Relaxed structures from a DFT study of these cases:
- W on Ga's site with added F near the interface of amorphous Al2O3 on amorphous InGaZnO4
- W on Ga's site near the interface of amorphous Al2O3 on amorphous InGaZnO4

They can include metastable forms and reference structures, such as a clean host or a free molecule. Learned potentials proposed many of the starting structures, and made any amorphous part.

A periodic cell (Al52FGa19In20O158WZn20, charge +2), relaxed in r2SCAN:
271
Lattice="11 0 0 0 11 0 0 0 25.6374" pbc="T T T"
Ga 8.308 3.747 0.304
O 7.579 9.433 0.26
O 0.297 9.901 0.259
Zn 6.941 0.227 0.536
In 2.583 3.897 0.477
Zn 3.545 0.505 0.635
O 5.72 7.155 0.683
In 9.441 9.043 1.036
Ga 5.703 5.26 1.056
O 8.977 5.324 1.11
In 10.951 6.118 1.134
In 3.567 7.431 1.062
O 5.869 3.158 1.17
O 1.391 7.685 1.157
O 3.852 5.318 1.323
O 3.131 2.164 1.64
O 9.078 2.642 1.594
O 3.348 9.778 1.553
Zn 10.983 2.893 1.657
O 0.443 0.969 1.774
Zn 1.479 9.601 1.832
O 0.914 4.484 2.221
O 5.871 0.176 2.294
Ga 5.795 2.022 2.541
O 8.916 10.524 2.474
O 9.738 7.537 2.58
O 6.424 5.463 2.837
Zn 8.527 5.784 2.985
O 4.317 7.625 3.047
Ga 10.439 0.292 3.135
Ga 2.878 1.986 3.427
In 4.325 9.792 3.392
Zn 8.793 2.851 3.471
O 0.501 9.736 3.571
O 7.153 1.915 3.825
O 4.648 2.612 3.901
Zn 5.014 4.615 3.943
O 1.139 6.74 3.926
In 7.379 10.747 3.925
Ga 1.359 4.855 3.986
Ga 10.812 8 4.02
In 6.105 7.224 4.133
O 3.051 0.331 4.154
O 9.341 4.483 4.26
O 1.676 2.955 4.381
Zn 3.028 7.047 4.438
O 10.073 1.481 4.494
O 6.007 9.312 4.529
O 3.241 5.108 4.574
O 7.994 6.85 4.909
Zn 1.838 10.062 4.949
O 3.247 8.774 5.174
Ga 5.805 2.392 5.496
O 6.235 4.188 5.498
O 8.612 10.045 5.458
Zn 0.133 2.84 5.67
O 0.833 4.819 5.901
O 10.699 8.242 5.879
In 8.265 4.855 5.992
O 5.175 6.769 6.017
O 6.92 1.126 6.199
In 9.057 0.886 6.331
In 2.782 3.974 6.357
In 8.544 8.217 6.511
O 4.219 2.317 6.6
Zn 0.109 6.396 6.618
In 4.634 8.587 6.765
O 1.889 10.244 6.859
Zn 2.905 0.913 7.009
O 9.549 2.874 6.962
F 10.654 10.786 7.113
O 1.483 2.438 7.189
O 9.285 6.292 7.301
O 4.577 10.59 7.311
Zn 5.604 5.428 7.376
O 1.417 7.556 7.706
O 6.836 8.772 7.722
W 0.659 9.215 7.784
O 7.315 4.505 7.897
In 6.577 10.934 7.89
O 3.96 4.507 7.999
O 8.494 0.548 8.444
O 9.95 8.784 8.488
Ga 4.411 2.764 8.564
In 8.038 2.687 8.668
O 6.031 1.927 8.804
In 0.247 3.119 8.786
O 3.934 8.522 8.902
Zn 8.509 5.607 9.013
O 3.307 1.038 9.107
O 5.739 6.274 9.239
Ga 4.099 10.336 9.175
O 1.314 9.705 9.373
Zn 2.269 7.547 9.553
O 10.955 1.272 9.668
O 9.479 3.957 9.657
In 6.319 8.196 9.762
O 5.823 10.36 9.936
O 1.666 3.994 10.017
Zn 1.652 0.578 10.076
Ga 9.923 7.931 10.205
O 8.243 7.107 10.251
O 4.46 3.446 10.391
Ga 4.658 5.315 10.365
O 0.452 6.981 10.415
In 9.387 0.278 10.503
Zn 6.036 1.458 10.704
O 7.956 1.811 10.728
O 3.186 6.443 10.781
Ga 2.794 3.093 11.239
O 9.704 9.405 11.321
O 2.194 1.433 11.685
In 1.166 5.413 11.662
In 9.217 3.09 11.755
O 3.361 9.38 11.775
O 5.415 5.929 12.019
Ga 4.212 7.524 12.005
O 5.88 8.481 12.017
Zn 7.465 6.371 12.057
O 5.152 1.239 12.326
O 0.04 3.674 12.316
Zn 4.964 10.337 12.444
O 8.13 4.668 12.474
O 10.074 1.038 12.552
O 2.796 4.307 12.583
Ga 0.893 1.286 12.971
O 8.29 7.818 13.246
Ga 9.792 8.982 13.16
Ga 2.263 9.136 13.291
O 0.523 8.302 13.419
Zn 4.345 4.899 13.472
O 3.219 7.381 13.503
Ga 5.941 2.045 13.745
O 0.481 5.674 13.662
O 7.799 2.216 13.778
Ga 6.693 8.489 13.85
O 1.501 10.777 13.843
O 5.877 3.856 14.014
Al 0.07 4.029 14.138
Al 7.735 4.106 14.104
O 6.235 10.241 14.09
O 0.847 2.43 14.36
O 9.501 10.004 14.641
Al 0.608 7.034 14.688
In 9.304 1.116 14.81
O 9.415 3.822 14.867
O 7.445 5.633 15.057
O 3.112 9.284 15.066
O 5.704 7.645 15.242
O 4.114 5.733 15.339
Al 3.625 7.554 15.33
O 5.319 1.485 15.419
Al 1.935 10.49 15.588
O 1.964 6.809 15.741
O 10.19 7.304 15.676
Al 6.174 10.962 15.713
O 3.059 3.423 15.796
Al 5.808 5.743 15.854
O 0.675 4.286 16.013
Al 1.395 2.531 16.084
Al 2.448 5.077 16.073
Al 8.622 6.544 16.079
O 7.821 0.342 16.242
Al 9.816 9.045 16.171
O 2.253 1.021 16.297
O 8.141 8.303 16.337
O 0.497 9.707 16.342
Al 4.577 2.801 16.429
O 10.506 1.897 16.508
Al 9.771 3.588 16.691
O 5.723 4.146 16.782
O 5.514 9.776 16.816
Al 6.493 8.253 16.963
O 8.91 5.175 17.203
O 8.046 2.842 17.253
O 3.937 7.695 17.292
O 6.64 6.428 17.385
Al 7.255 4.36 17.64
O 2.741 10.207 17.722
Al 7.876 1.184 17.795
O 2.505 5.23 17.844
O 4.278 1.985 17.945
Al 4.18 9.333 17.872
O 1.527 2.607 18.045
Al 1.009 9.623 18.048
Al 2.632 1.082 18.144
Al 2.712 6.897 18.334
O 10.143 9.126 18.446
O 10.312 3.545 18.495
Al 10.867 1.811 18.634
O 1.358 7.988 18.554
O 6.46 0.559 18.651
Al 1.15 4.325 18.654
O 6.733 8.527 18.735
O 0.848 0.224 18.819
O 9.301 0.844 18.769
O 0.117 5.777 18.877
Al 9.452 5.082 19.206
Al 7.198 6.816 19.171
O 7.462 4.779 19.344
O 8.94 6.873 19.324
Al 10.691 7.468 19.25
Al 5.105 1.549 19.482
Al 9.468 10.312 19.627
O 4.544 9.366 19.652
Al 6.37 9.999 19.804
O 3.322 0.924 19.896
O 3.444 6.757 19.942
O 1.871 4.255 20.349
O 0.436 1.93 20.435
O 5.943 6.413 20.372
O 5.995 2.826 20.457
O 7.99 10.187 20.507
Al 0.965 0.21 20.7
Al 4.833 7.784 20.748
Al 6.155 4.644 20.797
O 5.56 0.38 20.889
O 9.773 4.735 20.929
O 2.07 9.773 20.851
Al 3.747 10.506 20.938
O 0.106 7.502 20.984
Al 2.946 5.489 21.06
O 10.447 10.347 21.054
Al 1.289 3.002 21.473
O 6.187 8.802 21.479
O 4.376 4.591 21.643
Al 6.609 1.675 21.814
Al 0.05 5.804 21.793
Al 1.666 8.182 21.764
O 3.604 8.218 22.024
Al 7.597 9.619 22.133
O 8.284 2.344 22.248
O 1.808 6.282 22.156
O 7.202 4.854 22.306
Al 8.895 4.198 22.382
O 0.98 0.484 22.518
O 2.686 2.465 22.502
O 0.404 3.955 22.636
O 3.852 10.926 22.754
Al 4.144 3.372 22.909
Al 10.612 10.238 22.852
O 6.991 0.099 23.012
O 9.064 9.078 22.992
O 5.619 2.409 23.12
O 9.794 5.939 23.089
Al 2.455 0.856 23.292
O 0.774 8.866 23.276
Al 4.145 7.886 23.644
Al 6.593 5.744 23.715
O 5.035 6.422 23.66
Al 5.342 10.801 23.708
Al 9.281 7.46 23.753
Al 8.723 1.718 23.863
O 10.009 0.522 24.203
O 9.319 3.538 24.226
O 7.592 7.149 24.206
Al 0.107 3.921 24.333
O 5.356 9.107 24.266
O 4.069 3.459 24.683
O 2.825 8.012 24.777
O 2.136 0.532 24.954
Al 5.72 2.625 25.001
Al 1.055 8.386 25.003
O 6.704 4.582 25.106
O 5.194 0.788 25.202
O 7.509 1.927 25.161
O 1.018 5.126 25.22
O 10.283 7.649 25.221
Al 6.553 8.19 25.208
O 0.593 2.575 25.376
Al 0.442 0.736 25.514

A periodic cell (Al52FGa19In20O158WZn20, charge +2), relaxed in r2SCAN:
271
Lattice="11 0 0 0 11 0 0 0 25.6374" pbc="T T T"
O 0.267 9.915 0.245
Ga 8.255 3.697 0.341
O 7.589 9.447 0.253
Zn 6.977 0.256 0.486
Zn 3.572 0.566 0.549
In 2.554 3.926 0.468
O 5.692 7.201 0.785
Ga 5.676 5.275 1.077
In 10.902 6.103 1.104
In 3.493 7.441 1.133
O 1.338 7.705 1.148
In 9.421 9.033 1.101
O 5.939 3.214 1.196
O 8.932 5.251 1.152
O 3.825 5.343 1.342
O 3.406 9.788 1.382
O 3.119 2.184 1.572
O 9.029 2.573 1.649
Zn 10.933 2.857 1.643
O 0.471 0.957 1.763
Zn 1.546 9.656 1.766
O 5.924 0.321 2.142
O 0.882 4.44 2.174
Ga 5.925 2.077 2.579
O 9.732 7.427 2.556
O 8.933 10.458 2.611
O 6.348 5.458 2.91
Zn 8.479 5.715 3.022
Ga 10.489 0.251 3.126
In 4.622 9.912 3.064
O 4.103 7.817 3.207
Ga 2.892 1.909 3.342
O 0.546 9.668 3.48
Zn 8.842 2.719 3.55
O 1.329 6.688 3.782
O 4.631 2.543 3.867
Ga 1.432 4.817 3.897
Ga 10.952 7.875 3.891
O 3.188 0.192 3.966
O 7.154 1.917 3.986
Zn 5.023 4.537 4.036
O 6.331 9.251 4.019
In 5.988 7.249 4.117
O 1.674 2.825 4.324
O 9.222 4.402 4.347
In 7.612 10.825 4.284
O 10.084 1.328 4.555
O 3.237 4.984 4.579
Zn 3.079 7.026 4.711
Zn 1.849 10.222 4.821
O 7.774 6.715 5.058
Ga 5.575 2.097 5.504
Zn 10.938 2.867 5.551
O 10.545 7.896 5.649
O 6.068 3.926 5.684
O 0.748 4.721 5.733
O 2.291 8.551 5.732
O 4.8 6.81 5.832
O 6.207 0.436 5.888
O 8.767 10.08 5.874
In 8.161 4.836 6.048
In 2.669 3.756 6.23
In 8.597 8.089 6.475
O 3.991 2.006 6.598
Zn 0.065 6.265 6.573
O 1.076 10.629 6.633
In 10.031 0.378 6.936
O 1.299 2.428 7.137
O 9.619 2.511 7.068
Zn 2.469 0.872 7.254
Zn 5.542 4.745 7.381
O 9.294 6.244 7.405
W 1.685 8.859 7.462
In 4.896 7.689 7.662
O 3.562 9.377 7.668
O 1.486 7.134 7.763
O 6.848 8.614 7.813
In 6.536 10.767 7.771
O 3.692 4.17 7.998
O 7.434 4.366 7.95
F 10.751 9.094 8.055
O 8.456 0.286 8.367
O 6.058 1.852 8.583
Ga 4.273 2.412 8.576
In 8.112 2.491 8.608
In 0.226 2.978 8.825
O 5.271 5.997 8.789
O 3.256 0.8 9.069
Zn 8.683 5.506 9.106
O 10.919 0.918 9.195
O 1.898 9.389 9.359
O 9.497 3.767 9.727
Ga 3.828 9.96 9.677
O 5.713 10.472 9.745
Ga 3.916 5.239 9.84
O 4.558 8.198 9.801
O 1.631 3.922 10.013
In 6.67 8.474 10.101
Zn 1.408 0.189 10.226
O 4.369 3.328 10.274
In 9.398 10.896 10.304
O 7.784 6.621 10.409
Zn 6.089 1.274 10.558
O 2.614 6.517 10.631
Zn 0.877 8.205 10.563
O 8.044 1.552 10.651
O 8.512 9.13 10.775
O 10.64 6.82 10.918
Ga 2.82 2.986 11.205
O 0.099 9.94 11.282
O 2.055 1.395 11.561
In 1.042 5.294 11.592
Zn 6.735 5.448 11.588
O 4.912 5.735 11.56
Ga 4.124 7.484 11.578
Ga 9.045 7.476 11.583
O 3.409 9.723 11.663
In 9.127 2.867 11.804
O 5.842 8.414 12.125
O 5.23 1.214 12.243
O 10.98 3.472 12.369
O 8.171 4.607 12.401
O 2.679 4.162 12.577
Zn 5.13 10.305 12.55
O 10.134 0.941 12.767
Ga 0.907 1.587 12.941
Ga 2.502 9.223 13.244
Ga 10.786 10.035 13.151
O 3.444 7.539 13.303
O 8.399 7.624 13.272
O 0.784 8.393 13.346
Zn 4.219 4.916 13.357
Ga 5.939 2.106 13.645
O 0.427 5.662 13.578
O 7.811 2.245 13.743
O 5.883 3.937 13.78
Ga 6.819 8.383 13.761
O 1.436 10.84 13.832
Al 7.758 4.135 14.068
O 6.376 10.181 14.094
Al 0.072 4.058 14.181
O 0.948 2.531 14.427
Al 0.658 7.073 14.527
O 9.593 10.066 14.551
In 9.29 1.171 14.895
O 9.419 3.827 14.869
O 7.462 5.614 15.044
O 3.216 9.373 15.001
O 4.158 5.756 15.213
Al 3.729 7.591 15.197
O 5.768 7.655 15.226
O 5.354 1.52 15.332
O 2.045 6.847 15.54
O 10.278 7.294 15.574
Al 1.991 10.498 15.641
Al 6.213 10.979 15.661
O 3.092 3.484 15.804
Al 5.827 5.79 15.817
O 0.686 4.36 16.024
Al 2.479 5.146 16.027
Al 8.71 6.541 15.961
Al 9.866 9.015 15.955
Al 1.445 2.601 16.127
O 7.835 0.38 16.25
O 2.28 1.068 16.278
O 8.215 8.29 16.271
O 0.513 9.7 16.315
Al 4.604 2.815 16.394
O 10.535 1.949 16.528
Al 9.787 3.635 16.711
O 5.755 4.163 16.694
O 5.553 9.803 16.78
Al 6.557 8.276 16.915
O 8.063 2.887 17.249
O 8.94 5.229 17.168
O 3.95 7.716 17.227
O 6.635 6.44 17.376
Al 7.27 4.431 17.596
O 2.746 10.207 17.626
Al 7.893 1.229 17.807
O 2.509 5.302 17.796
Al 4.207 9.35 17.819
O 4.308 1.994 17.904
O 1.56 2.658 18.039
Al 0.987 9.634 18.044
Al 2.646 1.102 18.127
Al 2.754 6.946 18.32
O 10.331 3.586 18.498
O 1.389 8.007 18.534
O 10.206 9.159 18.537
O 6.479 0.59 18.641
Al 10.89 1.848 18.627
Al 1.168 4.385 18.635
O 6.772 8.566 18.692
O 0.899 0.265 18.788
O 9.326 0.876 18.766
O 0.127 5.816 18.883
Al 7.213 6.85 19.148
Al 9.463 5.122 19.213
O 7.474 4.81 19.316
O 8.951 6.904 19.333
Al 10.707 7.507 19.264
Al 5.121 1.577 19.457
O 4.553 9.387 19.611
Al 9.473 10.345 19.639
Al 6.381 10.024 19.778
O 3.344 0.941 19.855
O 3.464 6.787 19.93
O 1.892 4.29 20.326
O 0.46 1.958 20.418
O 5.993 2.862 20.434
O 5.958 6.451 20.352
O 7.99 10.222 20.501
Al 0.974 0.236 20.692
Al 4.839 7.812 20.744
Al 6.162 4.681 20.778
O 2.083 9.799 20.837
O 5.563 0.411 20.867
O 9.778 4.764 20.932
Al 3.762 10.534 20.912
O 0.119 7.533 20.994
Al 2.951 5.527 21.052
O 10.449 10.397 21.061
Al 1.302 3.042 21.456
O 6.183 8.84 21.459
O 4.384 4.64 21.637
Al 6.601 1.713 21.802
Al 0.05 5.839 21.803
Al 1.673 8.211 21.771
O 3.611 8.23 22.03
Al 7.596 9.651 22.122
O 8.279 2.378 22.223
O 1.815 6.306 22.154
O 7.197 4.899 22.294
Al 8.885 4.24 22.38
O 0.991 0.514 22.502
O 2.701 2.498 22.48
O 0.417 3.984 22.628
O 3.859 10.949 22.727
Al 10.612 10.265 22.849
Al 4.146 3.423 22.905
O 6.983 0.128 22.997
O 9.053 9.094 22.98
O 5.633 2.484 23.099
O 9.778 5.972 23.085
Al 2.465 0.886 23.266
O 0.77 8.893 23.276
Al 6.58 5.761 23.718
O 5.023 6.44 23.706
Al 4.12 7.895 23.667
Al 5.341 10.803 23.69
Al 8.73 1.757 23.831
Al 9.248 7.485 23.762
O 10.002 0.547 24.172
O 9.304 3.563 24.213
O 7.567 7.162 24.24
Al 0.088 3.925 24.32
O 5.343 9.12 24.28
O 4.06 3.491 24.684
O 2.792 7.986 24.787
O 2.122 0.555 24.92
Al 5.722 2.674 24.982
Al 1.025 8.39 25.004
O 5.206 0.843 25.134
O 7.519 1.965 25.139
O 6.67 4.596 25.096
O 0.992 5.138 25.201
O 10.248 7.658 25.229
Al 6.525 8.202 25.25
O 0.55 2.577 25.368
Al 0.433 0.739 25.488

A periodic cell (Al52FGa19In20O158WZn20, charge +3, net moment 1 μB), relaxed in r2SCAN:
271
Lattice="11 0 0 0 11 0 0 0 25.6374" pbc="T T T"
Ga 8.308 3.743 0.301
O 7.589 9.445 0.252
O 0.293 9.904 0.257
In 2.577 3.906 0.49
Zn 6.943 0.233 0.571
Zn 3.541 0.508 0.648
O 5.716 7.151 0.682
Ga 5.698 5.256 1.07
O 8.98 5.324 1.091
In 10.952 6.118 1.141
In 3.561 7.435 1.073
In 9.44 9.049 1.058
O 5.852 3.162 1.168
O 1.388 7.692 1.155
O 3.847 5.327 1.321
O 3.349 9.769 1.544
O 3.117 2.167 1.638
O 9.083 2.642 1.581
Zn 10.987 2.889 1.661
O 0.434 0.966 1.772
Zn 1.48 9.613 1.84
O 0.926 4.481 2.207
O 5.861 0.182 2.301
Ga 5.788 2.031 2.545
O 8.894 10.539 2.472
O 9.737 7.533 2.578
O 6.425 5.461 2.84
Zn 8.524 5.784 2.979
O 4.322 7.625 3.049
Ga 10.425 0.292 3.138
Ga 2.873 1.991 3.43
In 4.322 9.79 3.394
Zn 8.798 2.857 3.463
O 0.489 9.734 3.563
O 7.156 1.933 3.809
O 4.641 2.613 3.903
O 1.139 6.737 3.905
Zn 5.019 4.618 3.963
Ga 1.357 4.854 3.983
Ga 10.812 7.995 4.022
In 7.366 10.765 3.954
O 3.038 0.326 4.133
In 6.109 7.23 4.137
O 9.351 4.49 4.245
O 1.664 2.957 4.375
Zn 3.028 7.044 4.439
O 10.068 1.486 4.49
O 6.003 9.315 4.536
O 3.239 5.106 4.573
O 7.998 6.849 4.906
Zn 1.829 10.062 4.941
O 3.239 8.775 5.168
O 8.638 10.038 5.444
Ga 5.799 2.386 5.497
O 6.242 4.177 5.505
Zn 0.126 2.845 5.67
O 0.832 4.825 5.898
O 10.711 8.243 5.877
In 8.275 4.849 5.987
O 5.169 6.769 6.013
O 6.901 1.074 6.146
In 9.056 0.881 6.327
In 2.777 3.982 6.361
In 8.549 8.218 6.508
O 4.21 2.32 6.596
Zn 0.114 6.399 6.625
In 4.629 8.59 6.759
O 1.885 10.25 6.848
O 9.524 2.881 6.94
Zn 2.897 0.916 7.011
F 10.655 10.802 7.132
O 1.474 2.446 7.189
O 9.288 6.294 7.295
O 4.566 10.59 7.312
Zn 5.607 5.431 7.372
O 1.424 7.56 7.706
O 6.835 8.778 7.713
W 0.661 9.218 7.778
O 7.317 4.515 7.894
In 6.567 10.937 7.882
O 3.961 4.512 8.001
O 8.484 0.558 8.433
O 9.952 8.784 8.477
Ga 4.41 2.767 8.555
In 8.041 2.699 8.66
O 6.033 1.932 8.777
In 0.256 3.13 8.791
O 3.939 8.521 8.903
Zn 8.508 5.618 9.005
O 3.306 1.045 9.107
O 5.743 6.277 9.236
Ga 4.092 10.337 9.176
O 1.316 9.714 9.365
Zn 2.273 7.544 9.548
O 9.488 3.969 9.648
O 10.948 1.288 9.679
In 6.316 8.202 9.748
O 5.818 10.367 9.938
O 1.68 3.994 10.019
Zn 1.646 0.585 10.067
O 8.243 7.114 10.246
Ga 9.927 7.931 10.191
O 4.476 3.443 10.387
Ga 4.661 5.316 10.355
O 0.456 6.984 10.415
In 9.373 0.286 10.489
Zn 6.029 1.485 10.686
O 7.951 1.828 10.718
O 3.186 6.44 10.781
Ga 2.812 3.089 11.235
O 9.701 9.411 11.3
O 2.195 1.436 11.679
In 9.218 3.107 11.736
In 1.18 5.411 11.654
O 3.369 9.384 11.761
O 5.416 5.933 12.015
Zn 7.467 6.375 12.039
Ga 4.213 7.527 11.997
O 5.884 8.483 12.013
O 5.156 1.248 12.315
O 0.042 3.675 12.317
Zn 4.984 10.344 12.409
O 10.062 1.053 12.546
O 8.136 4.678 12.478
O 2.802 4.296 12.586
Ga 0.882 1.307 12.948
Ga 9.792 8.984 13.128
O 8.297 7.813 13.249
Ga 2.266 9.151 13.269
O 0.527 8.311 13.405
Zn 4.352 4.904 13.459
O 3.22 7.395 13.5
Ga 5.944 2.053 13.732
O 0.515 5.669 13.665
O 7.801 2.23 13.78
Ga 6.694 8.494 13.832
O 1.484 10.787 13.819
O 5.875 3.864 14.025
Al 0.068 4.033 14.131
Al 7.735 4.11 14.102
O 6.244 10.245 14.082
O 0.816 2.42 14.369
O 9.496 10.016 14.604
Al 0.629 7.045 14.668
In 9.316 1.133 14.788
O 9.417 3.841 14.874
O 7.449 5.628 15.074
O 3.095 9.296 15.063
O 5.714 7.65 15.242
O 4.11 5.742 15.337
Al 3.626 7.568 15.318
O 5.326 1.491 15.409
Al 1.909 10.503 15.552
O 10.206 7.313 15.655
Al 6.189 10.972 15.699
O 3.054 3.425 15.794
Al 5.804 5.753 15.849
O 1.965 6.822 15.752
O 0.672 4.289 16.026
Al 1.392 2.532 16.082
Al 2.446 5.082 16.061
Al 8.644 6.547 16.052
Al 9.811 9.055 16.106
O 7.835 0.36 16.234
O 2.243 1.015 16.294
O 8.158 8.3 16.34
O 0.479 9.726 16.339
Al 4.586 2.811 16.407
O 10.505 1.907 16.532
Al 9.78 3.61 16.69
O 5.721 4.16 16.788
O 5.533 9.79 16.816
Al 6.505 8.259 16.956
O 8.938 5.213 17.222
O 8.058 2.875 17.262
O 3.945 7.717 17.277
O 6.64 6.431 17.399
Al 7.259 4.397 17.629
O 2.739 10.212 17.749
Al 7.888 1.208 17.784
O 2.479 5.243 17.84
O 4.284 1.988 17.922
Al 4.19 9.354 17.86
O 1.532 2.603 18.046
Al 1.004 9.635 18.037
Al 2.642 1.087 18.13
Al 2.714 6.916 18.291
O 10.331 3.568 18.502
O 1.339 7.982 18.536
O 10.145 9.127 18.475
Al 10.867 1.813 18.616
O 6.475 0.58 18.651
Al 1.154 4.311 18.653
O 6.757 8.539 18.735
O 0.838 0.223 18.828
O 9.299 0.859 18.779
O 0.133 5.771 19.022
Al 9.436 5.06 19.247
Al 7.201 6.827 19.174
Al 10.676 7.479 19.187
O 7.471 4.794 19.348
O 8.955 6.874 19.385
Al 5.113 1.575 19.456
O 4.558 9.384 19.648
Al 9.47 10.327 19.632
Al 6.385 10.015 19.792
O 3.326 0.96 19.886
O 3.457 6.78 19.898
O 1.897 4.224 20.33
O 0.425 1.932 20.443
O 5.941 6.424 20.371
O 5.977 2.847 20.454
O 7.997 10.203 20.523
Al 0.968 0.215 20.697
Al 4.837 7.802 20.739
Al 6.137 4.658 20.792
O 5.558 0.397 20.877
O 2.111 9.801 20.858
Al 3.783 10.563 20.921
O 9.73 4.659 20.972
Al 2.956 5.488 20.968
O 0.124 7.531 20.994
O 10.476 10.29 21.052
Al 1.325 2.981 21.468
O 6.18 8.814 21.481
O 4.345 4.61 21.638
Al 6.576 1.675 21.812
Al 10.998 5.676 21.835
Al 1.738 8.284 21.814
O 1.715 6.352 21.975
O 3.603 8.168 22.043
Al 7.591 9.621 22.141
O 8.25 2.315 22.24
O 7.16 4.85 22.313
Al 8.798 4.126 22.39
O 0.98 0.488 22.514
O 2.707 2.441 22.494
O 0.512 4.011 22.639
O 3.862 10.913 22.751
Al 4.138 3.385 22.914
Al 10.607 10.248 22.866
O 6.984 0.098 23.021
O 9.069 9.068 22.98
O 5.61 2.42 23.121
O 9.785 5.957 23.092
Al 2.462 0.843 23.296
O 0.786 8.88 23.278
Al 6.578 5.743 23.736
O 5.013 6.391 23.667
Al 4.16 7.873 23.668
Al 5.341 10.793 23.731
Al 9.265 7.463 23.777
Al 8.692 1.681 23.858
O 9.998 0.509 24.188
O 9.32 3.522 24.171
O 7.575 7.153 24.207
Al 0.106 3.914 24.328
O 5.357 9.098 24.277
O 4.057 3.466 24.683
O 2.811 7.99 24.763
O 2.134 0.523 24.954
Al 5.707 2.627 25.009
Al 1.049 8.389 25.023
O 6.708 4.576 25.109
O 5.19 0.79 25.209
O 7.503 1.93 25.163
O 1.008 5.129 25.209
O 10.281 7.659 25.224
Al 6.558 8.197 25.232
O 0.578 2.566 25.361
Al 0.441 0.735 25.522
